Relaxed surfaces of SrAlGeF (P3m1)

Miller indices refer to the conventional cell with roughly a = 4.3 Å, c = 5.2 Å. A slab's termination, or an adsorbate's site, needn't be the most stable one. Unless it was free, the lattice is the bulk crystal's, which may come from another functional.

A (0001) slab (3 Al, 3 F, 3 Ge and 3 Sr atoms), relaxed in r2SCAN with the first 4 atoms held:
12
Lattice="4.2367 0 0 -2.1184 3.6691 0 0 0 29.4958" pbc="T T F"
F 2.118 1.223 13.026
Sr 0 0 13.732
Ge 0 2.446 15.94
Al 2.118 1.223 16.47
F 2.118 1.223 7.655
Sr 0 0 8.445
Ge 0 2.446 10.616
Al 2.118 1.223 11.145
F 2.118 1.223 18.347
Sr 0 0 19.078
Ge 0 2.446 21.336
Al 2.118 1.223 21.744

A (11-20) slab (7 Al, 7 F, 7 Ge and 7 Sr atoms), relaxed in r2SCAN:
28
Lattice="5.3259 0 0 0 7.3383 0 0 0 28.1102" pbc="T T F"
F 3.963 5.413 6.851
Ge 2.534 1.395 7.544
Sr 5.208 3.402 7.579
Al 2.935 6.389 7.897
Sr 0.214 0.112 9.823
Al 2.818 2.409 9.799
Ge 2.27 4.896 9.753
F 4.731 2.512 9.861
Sr 0.089 3.733 11.935
Al 2.801 6.183 11.904
F 4.676 6.167 11.87
Ge 2.283 1.289 11.967
Sr 0.027 0.057 14.055
Al 2.812 2.519 14.055
F 4.695 2.523 14.055
Ge 2.301 4.969 14.055
Ge 2.283 1.289 16.143
Sr 0.089 3.733 16.175
Al 2.801 6.183 16.206
F 4.676 6.167 16.24
F 4.731 2.512 18.249
Sr 0.214 0.112 18.287
Al 2.818 2.409 18.311
Ge 2.27 4.896 18.357
Al 2.935 6.389 20.213
Sr 5.208 3.402 20.532
Ge 2.534 1.395 20.566
F 3.963 5.413 21.259

A (01-13) slab (7 Al, 7 F, 7 Ge and 7 Sr atoms), relaxed in r2SCAN with the first 12 atoms held:
28
Lattice="4.2367 0 0 -2.1184 12.2281 0 0 0 25.1873" pbc="T T F"
Sr 0 6.625 10.896
F 2.118 5.217 10.999
Ge 0 11.991 11.039
Al 0 1.094 11.095
Sr 2.118 9.928 12.494
Ge 0 3.065 12.637
F 0 8.52 12.597
Al 2.118 4.397 12.693
Sr 2.118 1.003 14.092
Ge 2.118 6.368 14.236
F 2.118 11.823 14.195
Al 0 7.7 14.291
F 0 10.948 7.726
Ge 0 5.327 7.865
Al 2.118 6.595 7.971
Sr 2.118 11.829 8.199
F 0 1.813 9.281
Sr 2.118 3.461 9.253
Ge 2.118 8.68 9.411
Al 0 9.899 9.517
Sr 0 4.441 15.858
Ge 0 9.701 15.893
Al 2.118 11.017 15.934
Ge 0 1.122 16.931
Sr 2.118 7.589 17.126
F 2.118 3.84 17.293
F 0 6.327 17.443
Al 2.118 2.053 17.458

A (01-12) slab (7 Al, 7 F, 7 Ge and 7 Sr atoms), relaxed in r2SCAN with the first 12 atoms held:
28
Lattice="4.2367 0 0 0 9.0672 0 0 0 29.8539" pbc="T T F"
F 0 1.591 12.01
Sr 2.118 2.996 12.157
Ge 2.118 8.252 13.244
Al 0 0.486 13.533
F 2.118 4.561 14.165
Sr 0 5.966 14.312
Ge 0 2.154 15.399
Al 2.118 3.456 15.688
F 0 7.53 16.321
Sr 2.118 8.935 16.467
Ge 2.118 5.124 17.554
Al 0 6.425 17.844
F 0 4.708 7.654
Sr 2.118 5.466 8.342
Ge 2.118 2.15 8.953
Al 0 3.34 9.206
F 2.118 7.613 9.683
Sr 0 0.058 10.045
Ge 0 5.287 11.019
Al 2.118 6.616 11.372
F 2.118 1.341 18.427
Sr 0 2.783 18.537
Ge 0 8.072 19.778
Al 2.118 0.3 20.037
Sr 2.118 5.891 20.785
Ge 2.118 2.439 21.366
Al 0 3.261 22.036
F 0 5.037 22.158
